Relaxed structures from a DFT study of a vacancy of Mo in free-standing monolayer 2H-MoS2

They can include metastable forms and reference structures, such as a clean host or a free molecule. Learned potentials proposed many of the starting structures, and made any amorphous part.

A slab (Mo35S72, net moment 6 μB), relaxed in r2SCAN+rVV10:
107
Lattice="19.0338 0 0 -9.5169 16.4837 0 0 0 19" pbc="T T F"
S 3.176 1.835 7.943
S 6.353 1.833 7.942
S 9.518 1.833 7.943
S 12.681 1.833 7.947
S -1.592 4.619 7.928
S 1.59 4.62 7.925
S 4.763 4.586 7.941
S 7.933 4.581 7.942
S 11.102 4.58 7.944
S 14.27 4.585 7.946
S -3.175 7.337 7.941
S -0.001 7.341 7.942
S 3.174 7.338 7.939
S 6.345 7.327 7.941
S 9.517 7.325 7.943
S 12.688 7.326 7.943
S -4.751 10.066 7.94
S -1.584 10.076 7.941
S 1.583 10.076 7.941
S 4.75 10.068 7.941
S 7.927 10.067 7.945
S 11.105 10.067 7.944
S -6.312 12.796 7.926
S -3.16 12.814 7.942
S 0 12.818 7.941
S 3.16 12.815 7.945
S 6.312 12.799 7.931
S 9.514 12.817 7.947
S -4.72 15.552 7.924
S -1.575 15.565 7.94
S 1.577 15.565 7.942
S 4.722 15.552 7.932
S 15.856 1.833 7.95
S -0.001 1.815 8.094
S -7.943 15.574 8.087
S 7.95 15.58 8.105
Mo 9.516 0 9.5
Mo 7.934 2.749 9.498
Mo 11.099 2.749 9.5
Mo -1.623 2.828 9.5
Mo 1.622 2.829 9.497
Mo 4.767 2.753 9.496
Mo 14.266 2.753 9.502
Mo -3.179 5.515 9.5
Mo -0.001 5.514 9.498
Mo 3.178 5.515 9.497
Mo 6.347 5.498 9.497
Mo 9.516 5.495 9.499
Mo 12.686 5.498 9.5
Mo -4.759 8.243 9.5
Mo 4.757 8.243 9.498
Mo 7.929 8.239 9.499
Mo 11.103 8.239 9.499
Mo -1.589 8.25 9.499
Mo 1.587 8.25 9.498
Mo -6.331 10.975 9.499
Mo -3.167 10.984 9.499
Mo -0.001 10.99 9.499
Mo 3.166 10.984 9.5
Mo 6.33 10.975 9.501
Mo 9.516 10.979 9.5
Mo -7.879 13.665 9.496
Mo -4.743 13.728 9.497
Mo -1.579 13.735 9.499
Mo 1.578 13.735 9.501
Mo 4.741 13.728 9.503
Mo 7.879 13.665 9.505
Mo -6.257 16.475 9.494
Mo -3.153 16.479 9.497
Mo 3.152 16.479 9.502
Mo 6.256 16.475 9.505
S 0.001 1.815 10.904
S -7.952 15.581 10.892
S 7.939 15.574 10.917
S 3.176 1.834 11.048
S 6.351 1.833 11.052
S 9.515 1.833 11.056
S 12.68 1.834 11.057
S 15.857 1.835 11.055
S -1.59 4.62 11.072
S 1.591 4.619 11.069
S 4.763 4.585 11.052
S 7.931 4.58 11.054
S 11.1 4.581 11.056
S 14.27 4.587 11.056
S -3.175 7.338 11.059
S 0 7.341 11.055
S 3.174 7.337 11.057
S 6.345 7.326 11.055
S 9.516 7.324 11.055
S 12.688 7.327 11.056
S -4.751 10.067 11.058
S -1.584 10.076 11.058
S 1.583 10.075 11.058
S 4.75 10.066 11.059
S 7.927 10.066 11.055
S 11.106 10.067 11.054
S -6.313 12.798 11.07
S -3.161 12.815 11.055
S -0.002 12.818 11.058
S 3.158 12.813 11.058
S 6.311 12.795 11.074
S 9.518 12.816 11.053
S -4.723 15.553 11.068
S -1.577 15.565 11.058
S 1.574 15.565 11.06
S 4.72 15.552 11.076

A slab (Mo35S72, charge +1, net moment 1 μB), relaxed in r2SCAN+rVV10:
107
Lattice="19.0338 0 0 -9.5169 16.4837 0 0 0 19" pbc="T T F"
S 7.8 15.485 7.886
S 0.019 1.831 8.039
S 3.156 1.826 8.008
S 6.345 1.838 7.984
S 9.52 1.836 7.975
S 12.697 1.834 7.965
S 15.899 1.814 7.963
S -1.578 4.602 7.982
S 1.592 4.595 7.989
S 4.765 4.576 7.981
S 7.938 4.581 7.974
S 11.11 4.581 7.971
S 14.285 4.576 7.972
S -3.173 7.329 7.98
S -0.003 7.334 7.978
S 3.172 7.327 7.975
S 6.351 7.325 7.971
S 9.524 7.327 7.97
S 12.692 7.326 7.975
S -4.759 10.074 7.98
S -1.593 10.073 7.981
S 1.574 10.069 7.974
S 4.745 10.061 7.965
S 7.937 10.075 7.962
S 11.105 10.08 7.972
S -6.329 12.823 7.983
S -3.172 12.82 7.981
S -0.013 12.817 7.976
S 3.143 12.806 7.959
S 6.302 12.784 7.955
S 9.518 12.857 7.966
S 4.707 15.548 7.955
S -4.747 15.567 7.99
S -1.589 15.57 7.98
S 1.568 15.565 7.968
S -7.958 15.607 8.075
Mo 6.355 0.009 9.543
Mo 9.515 0.003 9.532
Mo 12.67 0.001 9.52
Mo 4.76 2.749 9.547
Mo 11.113 2.75 9.527
Mo 14.298 2.735 9.52
Mo -1.54 2.76 9.521
Mo 7.938 2.752 9.535
Mo -3.175 5.497 9.537
Mo 0.004 5.513 9.541
Mo 3.188 5.505 9.537
Mo 6.353 5.497 9.532
Mo 9.524 5.497 9.529
Mo 12.696 5.491 9.53
Mo -4.76 8.242 9.536
Mo -1.589 8.244 9.539
Mo 1.584 8.244 9.535
Mo 4.76 8.24 9.527
Mo 7.938 8.246 9.524
Mo 11.104 8.246 9.529
Mo -3.176 10.99 9.539
Mo -0.007 10.988 9.535
Mo 3.161 10.984 9.526
Mo 6.335 10.969 9.517
Mo 9.516 11.009 9.519
Mo 12.686 10.987 9.537
Mo -4.749 13.736 9.544
Mo -1.59 13.737 9.538
Mo 1.575 13.732 9.527
Mo 4.725 13.716 9.51
Mo -7.904 13.758 9.532
Mo 7.877 13.751 9.493
Mo 6.339 16.426 9.488
Mo 1.579 2.783 9.57
Mo -6.319 16.468 9.565
S 7.881 15.532 11.038
S 3.175 1.835 11.114
S 6.358 1.841 11.099
S 9.528 1.837 11.087
S 12.704 1.83 11.079
S 15.901 1.794 11.052
S 0.036 1.882 11.098
S -1.582 4.589 11.091
S 1.599 4.624 11.104
S 4.772 4.588 11.096
S 7.942 4.585 11.089
S 11.11 4.579 11.085
S 14.281 4.563 11.085
S -3.176 7.328 11.095
S -0.001 7.339 11.099
S 3.178 7.336 11.091
S 6.354 7.332 11.084
S 9.52 7.33 11.084
S 12.686 7.323 11.088
S -4.763 10.071 11.095
S -1.59 10.074 11.095
S 1.582 10.074 11.09
S 4.753 10.069 11.082
S 7.935 10.081 11.077
S 11.092 10.081 11.084
S -6.337 12.819 11.097
S -3.168 12.817 11.1
S -0.004 12.82 11.092
S 3.157 12.812 11.083
S 6.316 12.801 11.059
S 9.501 12.86 11.06
S -7.895 15.574 11.086
S -4.725 15.559 11.11
S -1.577 15.57 11.096
S 1.581 15.566 11.085
S 4.735 15.552 11.058

A slab (Mo35S72, charge +1, net moment 3 μB), relaxed in r2SCAN+rVV10:
107
Lattice="19.0338 0 0 -9.5169 16.4837 0 0 0 19" pbc="T T F"
S 3.181 1.836 7.94
S 6.354 1.837 7.943
S 9.521 1.836 7.943
S 12.695 1.835 7.943
S -1.579 4.597 7.94
S 1.592 4.595 7.941
S 4.768 4.585 7.943
S 7.938 4.583 7.943
S 11.106 4.58 7.943
S 14.278 4.573 7.941
S -3.174 7.326 7.943
S 0.001 7.333 7.94
S 3.175 7.328 7.941
S 6.351 7.327 7.943
S 9.52 7.328 7.943
S 12.688 7.326 7.942
S -4.759 10.072 7.943
S -1.588 10.072 7.942
S 1.581 10.07 7.942
S 4.752 10.064 7.942
S 7.936 10.077 7.944
S 11.099 10.079 7.942
S -6.325 12.817 7.939
S -3.166 12.818 7.94
S -0.005 12.818 7.942
S 3.152 12.809 7.939
S 6.306 12.796 7.936
S 4.717 15.546 7.936
S -4.742 15.565 7.941
S -1.583 15.569 7.941
S 1.575 15.567 7.942
S 0.007 1.815 8.006
S 15.888 1.808 7.954
S 9.51 12.856 7.955
S 7.875 15.535 7.989
S -7.94 15.581 8.005
Mo 3.2 0.01 9.499
Mo 6.356 0.005 9.5
Mo 9.515 0.003 9.5
Mo 12.674 0.001 9.5
Mo 11.108 2.749 9.5
Mo 14.29 2.742 9.5
Mo -1.549 2.776 9.5
Mo 1.608 2.766 9.5
Mo 4.766 2.752 9.5
Mo 7.938 2.752 9.5
Mo 0.003 5.507 9.5
Mo 3.183 5.502 9.5
Mo 6.353 5.498 9.5
Mo 9.522 5.497 9.5
Mo 12.693 5.493 9.499
Mo 15.857 5.494 9.499
Mo -1.586 8.243 9.499
Mo 1.586 8.241 9.5
Mo 4.76 8.239 9.5
Mo 7.935 8.245 9.5
Mo 11.104 8.246 9.5
Mo 14.274 8.241 9.499
Mo -3.171 10.988 9.5
Mo -0.003 10.987 9.5
Mo 3.165 10.982 9.5
Mo 6.338 10.975 9.5
Mo 9.519 11.004 9.5
Mo 12.686 10.986 9.5
Mo -4.746 13.733 9.5
Mo -1.586 13.737 9.5
Mo 1.576 13.733 9.5
Mo 4.731 13.72 9.5
Mo 7.866 13.715 9.501
Mo -7.885 13.753 9.5
Mo 6.295 16.44 9.5
S 0.006 1.812 10.991
S 15.887 1.808 11.046
S 9.51 12.855 11.046
S 7.872 15.533 11.015
S -7.942 15.581 10.993
S 3.18 1.835 11.059
S 6.354 1.836 11.057
S 9.521 1.836 11.057
S 12.695 1.835 11.056
S -1.58 4.597 11.06
S 1.592 4.594 11.059
S 4.768 4.585 11.057
S 7.938 4.583 11.058
S 11.107 4.581 11.056
S 14.278 4.573 11.057
S -3.174 7.327 11.055
S 0 7.333 11.059
S 3.175 7.329 11.058
S 6.351 7.328 11.057
S 9.52 7.328 11.057
S 12.689 7.326 11.056
S -4.759 10.072 11.056
S -1.588 10.072 11.057
S 1.581 10.07 11.057
S 4.752 10.064 11.058
S 7.936 10.077 11.056
S 11.1 10.078 11.058
S -6.325 12.817 11.06
S -3.166 12.817 11.059
S -0.006 12.818 11.057
S 3.152 12.809 11.06
S 6.305 12.795 11.064
S 4.717 15.546 11.064
S -4.743 15.565 11.059
S -1.583 15.569 11.058
S 1.575 15.567 11.058

A slab (Mo35S72, charge +1, net moment 1 μB), relaxed in r2SCAN+rVV10:
107
Lattice="19.0338 0 0 -9.5169 16.4837 0 0 0 19" pbc="T T F"
S -7.811 15.502 7.815
S -6.305 12.732 7.915
S -4.663 15.58 7.919
S 3.173 1.86 7.995
S 6.362 1.851 8.036
S 1.59 4.626 8.047
S -4.743 10.039 8.022
S 11.096 10.046 8.032
S -1.574 10.065 8.038
S -3.143 12.803 7.997
S 0.012 12.813 8.037
S 6.301 12.788 8.04
S 9.494 12.803 7.984
S 4.707 15.546 8.049
S -1.551 15.572 8.023
S 9.526 1.841 8.057
S 12.692 1.837 8.063
S 15.887 1.818 8.076
S -0.028 1.916 8.081
S -1.593 4.635 8.054
S 4.767 4.582 8.064
S 7.934 4.585 8.067
S 11.102 4.579 8.068
S 14.273 4.573 8.065
S -3.173 7.328 8.055
S 0.006 7.345 8.057
S 3.181 7.332 8.067
S 6.348 7.322 8.074
S 9.513 7.318 8.066
S 12.686 7.313 8.057
S 1.592 10.068 8.058
S 4.756 10.06 8.065
S 7.93 10.062 8.06
S 3.157 12.804 8.053
S 7.838 15.542 8.066
S 1.582 15.566 8.052
Mo -7.843 13.685 9.438
Mo -6.256 16.432 9.443
Mo -4.768 13.742 9.501
Mo 9.518 0.001 9.605
Mo 12.668 0.002 9.616
Mo 4.756 2.727 9.594
Mo 7.935 2.747 9.612
Mo 11.106 2.748 9.621
Mo 14.283 2.742 9.62
Mo -1.565 2.823 9.612
Mo 1.583 2.785 9.576
Mo 0.001 5.523 9.616
Mo 3.179 5.502 9.621
Mo 6.347 5.489 9.628
Mo 9.518 5.493 9.627
Mo 12.69 5.492 9.622
Mo 15.849 5.511 9.621
Mo 1.59 8.247 9.621
Mo 4.761 8.239 9.629
Mo 7.936 8.242 9.626
Mo 11.105 8.238 9.61
Mo 14.275 8.24 9.606
Mo -1.586 8.25 9.611
Mo -6.332 10.972 9.56
Mo -3.171 10.985 9.575
Mo -0.002 10.989 9.603
Mo 3.169 10.983 9.619
Mo 6.341 10.978 9.617
Mo 9.533 11.001 9.588
Mo -1.582 13.737 9.575
Mo 1.578 13.732 9.608
Mo 4.734 13.721 9.609
Mo 7.896 13.72 9.56
S -8.613 15.958 9.626
Mo 6.29 16.426 9.61
Mo -3.152 16.48 9.563
S 3.124 1.737 11.088
S 6.339 1.809 11.147
S -0.017 1.917 11.138
S -4.757 10.086 11.141
S 11.117 10.09 11.143
S -3.204 12.838 11.1
S -6.346 12.859 11.068
S 9.571 12.912 11.078
S -4.792 15.547 11.071
S 7.851 15.548 11.127
S -1.595 15.559 11.142
S 9.514 1.827 11.171
S 12.692 1.831 11.177
S 15.891 1.813 11.152
S -1.59 4.631 11.181
S 1.591 4.587 11.167
S 4.755 4.55 11.169
S 7.932 4.57 11.181
S 11.104 4.577 11.181
S 14.275 4.575 11.179
S -3.177 7.343 11.172
S -0.001 7.345 11.178
S 3.174 7.327 11.184
S 6.351 7.323 11.185
S 9.524 7.33 11.18
S 12.69 7.331 11.171
S -1.597 10.089 11.155
S 1.578 10.079 11.173
S 4.759 10.072 11.182
S 7.955 10.092 11.165
S -0.018 12.822 11.154
S 3.157 12.812 11.174
S 6.344 12.817 11.159
S 4.71 15.544 11.175
S 1.57 15.563 11.169

A slab (Mo35S72, charge +1, net moment 1 μB), relaxed in r2SCAN+rVV10:
107
Lattice="19.0338 0 0 -9.5169 16.4837 0 0 0 19" pbc="T T F"
S 6.36 1.834 7.942
S 9.527 1.831 7.932
S 12.701 1.829 7.932
S 3.18 1.856 7.936
S -1.583 4.628 7.931
S 1.6 4.634 7.931
S 4.772 4.591 7.934
S 7.942 4.575 7.933
S 11.112 4.571 7.933
S 14.283 4.568 7.933
S -3.173 7.334 7.934
S 3.175 7.342 7.93
S 6.349 7.32 7.932
S 9.524 7.313 7.934
S 12.695 7.313 7.934
S -0.001 7.353 7.93
S 7.927 10.05 7.934
S -4.754 10.062 7.935
S -1.593 10.082 7.934
S 1.576 10.079 7.932
S 4.747 10.061 7.929
S 11.108 10.052 7.942
S -6.332 12.798 7.918
S -3.185 12.827 7.95
S -0.012 12.822 7.933
S 3.15 12.808 7.929
S 6.304 12.78 7.926
S 9.502 12.795 7.934
S 4.716 15.541 7.926
S -4.74 15.568 7.918
S -1.578 15.568 7.933
S 1.577 15.564 7.932
S 15.9 1.811 7.95
S 0.01 1.926 7.978
S 7.855 15.518 7.986
S -8.233 15.732 8.476
Mo 9.519 0.001 9.491
Mo 3.307 0.052 9.502
Mo 7.947 2.747 9.491
Mo 11.115 2.741 9.49
Mo 14.292 2.737 9.49
Mo -1.556 2.816 9.493
Mo 1.604 2.823 9.497
Mo 4.771 2.764 9.495
Mo -3.178 5.507 9.492
Mo 0.006 5.534 9.493
Mo 3.191 5.524 9.492
Mo 6.357 5.495 9.491
Mo 9.527 5.486 9.49
Mo 12.699 5.483 9.491
Mo 4.76 8.241 9.49
Mo 7.934 8.226 9.491
Mo 11.11 8.223 9.493
Mo 14.276 8.236 9.493
Mo -1.588 8.255 9.492
Mo 1.586 8.255 9.491
Mo -6.333 10.971 9.497
Mo -3.178 10.986 9.495
Mo -0.008 10.995 9.492
Mo 3.162 10.983 9.49
Mo 6.33 10.959 9.491
Mo 9.508 10.963 9.495
Mo 11.132 13.584 9.502
Mo -1.587 13.743 9.494
Mo 1.574 13.732 9.491
Mo 4.73 13.713 9.49
Mo 7.873 13.673 9.495
Mo -4.784 13.75 9.5
Mo 6.291 16.426 9.491
Mo -3.155 16.478 9.496
Mo 3.157 16.481 9.49
S -8.225 15.729 10.539
S 6.363 1.837 11.046
S 9.529 1.832 11.049
S 12.701 1.829 11.048
S 15.897 1.811 11.033
S 0.007 1.929 11.015
S 7.943 4.576 11.049
S 11.112 4.57 11.048
S 14.283 4.567 11.049
S 6.349 7.321 11.048
S 9.522 7.312 11.049
S 11.106 10.049 11.048
S 1.578 10.079 11.05
S -3.18 12.825 11.043
S 7.852 15.518 11
S 1.578 15.564 11.049
S 3.183 1.863 11.06
S -1.584 4.628 11.054
S 1.6 4.639 11.057
S 4.774 4.594 11.051
S -3.172 7.333 11.051
S 3.176 7.345 11.052
S 12.695 7.311 11.051
S 0 7.354 11.054
S 7.923 10.047 11.05
S -4.752 10.058 11.056
S -1.59 10.081 11.053
S 4.746 10.061 11.051
S -6.329 12.794 11.082
S -0.008 12.821 11.052
S 3.15 12.808 11.051
S 6.3 12.778 11.057
S 9.496 12.791 11.06
S 4.715 15.54 11.055
S -4.733 15.569 11.081
S -1.574 15.569 11.055

A slab (Mo35S72, charge +1, net moment 1 μB), relaxed in HSE06:
107
Lattice="18.902 0 0 -9.451 16.3696 0 0 0 19" pbc="T T F"
S -7.758 15.395 7.827
S -6.25 12.642 7.919
S -4.624 15.463 7.923
S 6.32 1.836 8.035
S 3.146 1.861 7.995
S 1.577 4.6 8.047
S -4.707 9.968 8.025
S -1.561 9.995 8.042
S 11.022 9.975 8.031
S -3.115 12.712 8.003
S 0.013 12.723 8.041
S 6.252 12.699 8.042
S 9.415 12.711 7.983
S -1.538 15.462 8.027
S 9.461 1.827 8.059
S 12.606 1.823 8.066
S 15.782 1.803 8.084
S -0.031 1.908 8.091
S 11.027 4.547 8.069
S 14.176 4.54 8.068
S -1.58 4.608 8.055
S 4.735 4.554 8.062
S 7.881 4.553 8.066
S -3.15 7.278 8.058
S 0.007 7.297 8.06
S 3.16 7.283 8.067
S 6.305 7.272 8.072
S 9.448 7.266 8.065
S 12.6 7.261 8.058
S 1.581 9.999 8.06
S 4.723 9.991 8.066
S 7.874 9.99 8.059
S 3.134 12.715 8.057
S 4.67 15.435 8.05
S 7.774 15.433 8.07
S 1.571 15.458 8.056
Mo -7.789 13.583 9.426
Mo -6.207 16.322 9.432
Mo -4.726 13.642 9.501
Mo 9.452 0 9.6
Mo 12.58 0 9.612
Mo 4.727 2.711 9.583
Mo 7.88 2.728 9.604
Mo 11.03 2.728 9.615
Mo 14.184 2.722 9.616
Mo -1.553 2.818 9.61
Mo 1.577 2.779 9.573
Mo -3.16 5.474 9.616
Mo 0.001 5.488 9.611
Mo 3.158 5.466 9.612
Mo 6.305 5.452 9.618
Mo 9.453 5.455 9.618
Mo 12.603 5.453 9.616
Mo -4.725 8.183 9.6
Mo -1.575 8.194 9.606
Mo 1.58 8.191 9.615
Mo 4.73 8.182 9.621
Mo 7.882 8.183 9.616
Mo 11.029 8.181 9.602
Mo -6.286 10.895 9.553
Mo -3.147 10.907 9.572
Mo 0 10.913 9.599
Mo 3.148 10.906 9.614
Mo 6.296 10.902 9.61
Mo 9.467 10.92 9.577
Mo -1.569 13.64 9.573
Mo 1.567 13.636 9.605
Mo 4.698 13.625 9.606
Mo 7.835 13.617 9.556
S -8.551 15.841 9.632
Mo 6.238 16.302 9.609
Mo -3.128 16.365 9.557
S 3.107 1.735 11.074
S 6.296 1.797 11.131
S 15.786 1.799 11.139
S -0.016 1.916 11.127
S -4.724 10.015 11.128
S -1.585 10.018 11.144
S 7.901 10.02 11.148
S 11.041 10.019 11.127
S -3.176 12.746 11.092
S -0.017 12.733 11.143
S 6.296 12.726 11.146
S -6.301 12.767 11.055
S 9.498 12.813 11.063
S -4.756 15.44 11.061
S 7.788 15.441 11.117
S -1.584 15.452 11.13
S 9.448 1.815 11.157
S 12.604 1.818 11.164
S 4.725 4.519 11.151
S 7.878 4.539 11.164
S 11.028 4.546 11.166
S 14.177 4.543 11.165
S -1.578 4.608 11.173
S 1.581 4.563 11.155
S -3.156 7.294 11.159
S 0.001 7.297 11.165
S 3.155 7.277 11.168
S 6.309 7.272 11.168
S 9.459 7.278 11.162
S 12.602 7.28 11.156
S 1.569 10.008 11.161
S 4.727 10.001 11.167
S 3.133 12.722 11.162
S 4.67 15.432 11.168
S 1.557 15.455 11.157

A slab (Mo35S72, charge +1, net moment 3 μB), relaxed in HSE06:
107
Lattice="18.902 0 0 -9.451 16.3696 0 0 0 19" pbc="T T F"
S -1.569 4.564 7.947
S 1.579 4.561 7.947
S 3.15 7.277 7.949
S 4.714 9.993 7.95
S 3.124 12.718 7.948
S 6.254 12.705 7.943
S 4.677 15.435 7.943
S 0.008 1.797 8.016
S 3.162 1.825 7.951
S 6.31 1.822 7.953
S 9.454 1.822 7.952
S 12.605 1.82 7.953
S 15.777 1.794 7.963
S 11.028 4.548 7.952
S 14.177 4.54 7.951
S 4.734 4.554 7.952
S 7.882 4.551 7.951
S -3.155 7.274 7.953
S -0.003 7.28 7.95
S 6.305 7.277 7.951
S 9.453 7.278 7.952
S 12.598 7.275 7.952
S -4.73 10.002 7.954
S -1.581 10.001 7.952
S 1.565 9.998 7.951
S 7.879 10.007 7.952
S 11.02 10.01 7.952
S -6.284 12.73 7.95
S -3.149 12.729 7.952
S -0.011 12.728 7.952
S 9.442 12.768 7.965
S 7.808 15.423 7.989
S -7.896 15.48 8.022
S -4.713 15.457 7.95
S -1.575 15.46 7.952
S 1.559 15.457 7.951
Mo 3.18 0.015 9.504
Mo 6.31 0.003 9.503
Mo 9.446 0.001 9.502
Mo 1.603 2.748 9.502
Mo 4.735 2.734 9.502
Mo 7.882 2.733 9.501
Mo 11.03 2.729 9.501
Mo 14.188 2.721 9.5
Mo -1.54 2.758 9.5
Mo 0.001 5.465 9.501
Mo 3.157 5.464 9.5
Mo 6.307 5.461 9.5
Mo 9.455 5.459 9.501
Mo 12.604 5.454 9.501
Mo 15.747 5.453 9.501
Mo -1.579 8.184 9.501
Mo 1.573 8.183 9.5
Mo 4.724 8.181 9.5
Mo 7.878 8.189 9.5
Mo 11.025 8.189 9.501
Mo 14.172 8.183 9.501
Mo -3.153 10.911 9.502
Mo -0.008 10.909 9.501
Mo 3.138 10.904 9.5
Mo 6.289 10.899 9.5
Mo 9.45 10.927 9.501
Mo 12.596 10.912 9.503
Mo -4.718 13.639 9.503
Mo -1.579 13.641 9.502
Mo 1.561 13.636 9.501
Mo 4.692 13.623 9.5
Mo 7.803 13.62 9.501
Mo -7.833 13.659 9.503
Mo 6.245 16.318 9.499
Mo 3.131 16.367 9.501
S 0.008 1.796 10.985
S 12.605 1.82 11.049
S 15.778 1.793 11.036
S 11.028 4.548 11.049
S 14.178 4.539 11.05
S 4.734 4.556 11.049
S 7.882 4.552 11.05
S -3.155 7.274 11.049
S 6.304 7.278 11.049
S 9.452 7.278 11.049
S 12.598 7.274 11.05
S -4.729 10.001 11.05
S 4.715 9.993 11.05
S 7.877 10.007 11.048
S 9.441 12.767 11.039
S 7.811 15.422 11.007
S -7.89 15.478 10.992
S 3.162 1.827 11.054
S 6.311 1.824 11.051
S 9.454 1.823 11.05
S -1.569 4.563 11.054
S 1.579 4.562 11.054
S -0.002 7.28 11.051
S 3.15 7.277 11.051
S -1.581 10.001 11.051
S 1.566 9.998 11.05
S 11.019 10.009 11.051
S -6.284 12.729 11.057
S -3.147 12.728 11.053
S -0.009 12.727 11.051
S 3.125 12.717 11.053
S 6.254 12.704 11.057
S 4.679 15.435 11.057
S -4.711 15.457 11.057
S -1.574 15.46 11.053
S 1.56 15.457 11.051

A slab (Mo35S72, charge +1, net moment 1 μB), relaxed in HSE06:
107
Lattice="18.902 0 0 -9.451 16.3696 0 0 0 19" pbc="T T F"
S 7.721 15.368 7.875
S 3.135 1.809 8.036
S 6.299 1.825 8
S 9.451 1.824 7.983
S 12.605 1.822 7.969
S 15.786 1.803 7.962
S 4.731 4.542 7.999
S 7.88 4.549 7.987
S 14.185 4.547 7.978
S -1.565 4.573 7.988
S 1.581 4.556 8.005
S 11.031 4.551 7.979
S -3.151 7.277 7.99
S -0.001 7.281 7.991
S 3.15 7.272 7.99
S 6.306 7.273 7.984
S 9.457 7.277 7.98
S 12.603 7.277 7.984
S -4.725 10.003 7.991
S -1.582 10.001 7.99
S 1.563 9.995 7.984
S 4.712 9.988 7.975
S 7.882 10.005 7.971
S 11.03 10.011 7.981
S -6.276 12.731 7.993
S -3.149 12.73 7.993
S -0.014 12.726 7.984
S 3.117 12.712 7.965
S 6.251 12.69 7.954
S 9.456 12.768 7.968
S 4.666 15.436 7.952
S -4.718 15.459 8.008
S -1.579 15.461 7.991
S 1.554 15.455 7.974
S 0.017 1.799 8.076
S -7.903 15.496 8.102
Mo 6.313 0.006 9.549
Mo 9.449 0.002 9.532
Mo 12.582 -0.001 9.515
Mo -1.535 2.749 9.518
Mo 7.883 2.733 9.539
Mo 11.035 2.73 9.525
Mo 14.195 2.717 9.513
Mo -3.152 5.457 9.538
Mo 0.004 5.471 9.546
Mo 3.163 5.465 9.547
Mo 6.309 5.46 9.539
Mo 9.458 5.46 9.531
Mo 12.607 5.454 9.529
Mo -1.577 8.185 9.54
Mo 1.574 8.185 9.539
Mo 4.727 8.182 9.532
Mo 7.882 8.19 9.527
Mo 11.027 8.19 9.531
Mo 14.175 8.184 9.537
Mo -6.301 10.911 9.541
Mo -3.152 10.911 9.542
Mo -0.006 10.91 9.536
Mo 3.139 10.905 9.526
Mo 6.29 10.895 9.517
Mo 9.45 10.933 9.518
Mo -1.576 13.64 9.54
Mo 1.563 13.635 9.526
Mo 4.69 13.62 9.504
Mo 7.815 13.649 9.479
Mo -7.839 13.663 9.529
Mo 6.279 16.312 9.475
Mo 4.729 2.73 9.56
Mo 1.574 2.766 9.585
Mo -4.712 13.638 9.551
Mo -6.268 16.351 9.589
S 15.787 1.779 11.035
S 6.272 12.718 11.048
S 9.432 12.779 11.042
S 4.701 15.443 11.045
S 7.834 15.436 11.004
S 3.159 1.826 11.125
S 6.319 1.826 11.098
S 9.465 1.823 11.08
S 12.616 1.817 11.066
S 0.03 1.865 11.091
S 11.033 4.546 11.077
S 14.18 4.529 11.075
S -1.573 4.555 11.088
S 1.585 4.596 11.11
S 4.741 4.559 11.098
S 7.889 4.554 11.085
S -3.155 7.274 11.088
S -0.001 7.286 11.094
S 3.157 7.287 11.09
S 6.311 7.284 11.081
S 9.454 7.28 11.078
S 12.598 7.272 11.081
S -4.728 9.999 11.089
S -1.577 10.002 11.089
S 1.572 10.004 11.084
S 4.721 10.001 11.075
S 7.88 10.015 11.069
S 11.013 10.013 11.078
S -6.29 12.727 11.095
S -3.14 12.725 11.096
S -0.001 12.729 11.084
S 3.136 12.723 11.073
S -4.678 15.445 11.114
S -7.816 15.458 11.106
S -1.562 15.461 11.09
S 1.572 15.458 11.074
